Relaxed surfaces of Cs8AsMo3O16 (P-1)

Miller indices refer to the conventional cell with roughly a = 8.5 Å, b = 13.1 Å, c = 11.6 Å, alpha = 90.0°, beta = 90.0°, gamma = 90.0°. A slab's termination, or an adsorbate's site, needn't be the most stable one. Unless it was free, the lattice is the bulk crystal's, which may come from another functional.

A (010) slab with H added as an adsorbate (2 As, 16 Cs, 1 H, 6 Mo and 32 O atoms, net moment 1 μB), relaxed in r2SCAN+U with the first 16 atoms held:
57
Lattice="8.5361 0 0 0.0969 11.5291 0 0 0 29.1856" pbc="T T F"
O 2.769 4.128 7.349
O 7.107 1.71 7.354
Cs 1.615 1.349 8.207
O 4.521 0.741 8.308
Cs 5.858 4.458 8.308
O 0.252 5.074 8.51
Cs 8.575 8.192 8.516
Cs 4.344 9.13 8.518
Mo 6.269 0.786 8.588
Mo 2.017 5.006 8.666
O 6.973 10.644 8.663
O 2.635 6.671 8.774
O 1.883 10.051 9.94
O 6.106 7.352 9.997
O 6.601 1.572 10.151
O 2.42 4.16 10.181
As 6.533 6.648 11.454
Mo 2.406 10.704 11.501
O 1.767 0.855 11.633
O 5.936 5.091 11.624
O 4.163 10.616 11.632
O 8.239 6.746 11.675
Cs 7.145 10.448 11.74
Cs 8.539 3.45 11.791
Cs 4.312 2.496 11.86
Cs 2.85 6.602 11.91
O 6.074 7.582 12.816
O 1.702 9.783 12.846
O 6.826 1.846 13.867
O 2.48 4.017 13.853
Cs 4.205 9.14 14.64
Cs 5.744 4.956 14.75
Cs 8.581 8.109 14.723
Cs 1.429 1.13 14.755
O 4.359 0.866 15.007
O 2.64 6.511 15.058
O 6.822 10.743 15.087
Mo 6.113 0.877 15.157
As 1.983 4.944 15.18
O 0.282 4.998 15.262
O 2.543 4.26 16.638
O 2.031 9.836 16.563
O 6.545 1.552 16.75
O 6.345 7.517 17.009
Cs 8.552 3.36 17.862
O 1.469 0.794 17.959
Cs 2.602 7.018 18.04
Cs 4.075 2.405 18.08
Mo 2.262 10.689 18.102
O 5.837 5.009 18.205
Cs 6.995 10.457 18.265
Mo 6.557 6.569 18.45
O 3.993 10.827 18.464
O 8.232 6.351 18.816
O 1.398 9.762 19.321
O 5.645 7.509 19.848
H 5.99 7.513 20.745

A (010) slab with H added as an adsorbate (2 As, 16 Cs, 1 H, 6 Mo and 32 O atoms, net moment 1 μB), relaxed in r2SCAN+U with the first 16 atoms held:
57
Lattice="8.5361 0 0 0.0969 11.5291 0 0 0 29.1856" pbc="T T F"
O 2.769 4.128 7.349
O 7.107 1.71 7.354
Cs 1.615 1.349 8.207
O 4.521 0.741 8.308
Cs 5.858 4.458 8.308
O 0.252 5.074 8.51
Cs 8.575 8.192 8.516
Cs 4.344 9.13 8.518
Mo 6.269 0.786 8.588
Mo 2.017 5.006 8.666
O 6.973 10.644 8.663
O 2.635 6.671 8.774
O 1.883 10.051 9.94
O 6.106 7.352 9.997
O 6.601 1.572 10.151
O 2.42 4.16 10.181
As 6.508 6.616 11.434
Mo 2.425 10.662 11.515
O 5.899 5.073 11.601
O 4.187 10.617 11.596
O 1.751 0.797 11.718
Cs 8.529 3.373 11.765
O 8.201 6.738 11.767
Cs 7.178 10.479 11.777
Cs 4.301 2.451 11.896
Cs 2.802 6.616 11.951
O 6.168 7.569 12.825
O 1.769 9.658 12.82
O 2.313 4.031 13.82
O 6.889 1.914 13.904
Cs 5.669 4.893 14.775
Cs 4.279 9.138 14.784
Cs 1.487 1.153 14.892
Cs 0.082 8.237 14.872
O 6.856 10.756 14.966
O 4.459 0.979 15.121
O 2.7 6.451 15.139
Mo 6.219 0.9 15.19
As 2.075 4.894 15.228
O 0.29 5.053 15.39
H 0.162 5.509 16.265
O 1.99 10.001 16.46
O 2.535 4.098 16.63
O 6.101 7.408 16.626
O 6.766 1.479 16.779
O 8.486 6.272 17.784
Mo 6.721 6.51 18.026
O 1.667 0.812 18.131
Cs 4.268 2.374 18.149
O 5.955 4.911 18.069
Mo 2.378 10.67 18.062
Cs 2.893 6.972 18.23
Cs 0.074 3.222 18.261
O 4.136 10.691 18.275
Cs 7.063 10.219 18.437
O 1.59 9.651 19.252
O 6.366 7.427 19.464

A (010) slab (2 As, 16 Cs, 6 Mo and 32 O atoms, net moment 2 μB), relaxed in r2SCAN+U with the first 16 atoms held:
56
Lattice="8.5361 0 0 0.0969 11.5291 0 0 0 29.1856" pbc="T T F"
O 2.769 4.128 7.349
O 7.107 1.71 7.354
Cs 1.615 1.349 8.207
O 4.521 0.741 8.308
Cs 5.858 4.458 8.308
O 0.252 5.074 8.51
Cs 8.575 8.192 8.516
Cs 4.344 9.13 8.518
Mo 6.269 0.786 8.588
Mo 2.017 5.006 8.666
O 6.973 10.644 8.663
O 2.635 6.671 8.774
O 1.883 10.051 9.94
O 6.106 7.352 9.997
O 6.601 1.572 10.151
O 2.42 4.16 10.181
As 6.523 6.607 11.424
Mo 2.428 10.665 11.514
O 5.917 5.06 11.579
O 4.191 10.609 11.585
O 1.767 0.804 11.712
O 8.219 6.73 11.735
Cs 8.522 3.36 11.763
Cs 7.178 10.459 11.791
Cs 4.331 2.425 11.874
Cs 2.814 6.66 11.922
O 6.182 7.548 12.822
O 1.769 9.669 12.823
O 6.857 1.865 13.868
O 2.412 3.994 13.867
Cs 5.8 4.88 14.773
Cs 4.28 9.109 14.832
Cs 1.437 1.086 14.895
Cs 0.091 8.175 14.906
O 0.389 4.815 14.967
O 6.839 10.728 14.971
O 4.428 0.942 15.104
O 2.698 6.475 15.123
Mo 6.19 0.871 15.174
As 2.087 4.93 15.273
O 6.22 7.374 16.521
O 1.985 9.975 16.52
O 2.508 4.175 16.693
O 6.74 1.473 16.751
O 5.981 4.857 17.91
O 1.655 0.889 18.036
Mo 6.604 6.519 18.035
Mo 2.345 10.741 18.087
Cs 4.276 2.397 18.164
Cs 0.042 3.333 18.182
O 8.366 6.443 18.216
O 4.097 10.766 18.34
Cs 2.76 7.064 18.391
Cs 7.007 10.171 18.454
O 5.84 7.392 19.348
O 1.516 9.813 19.324
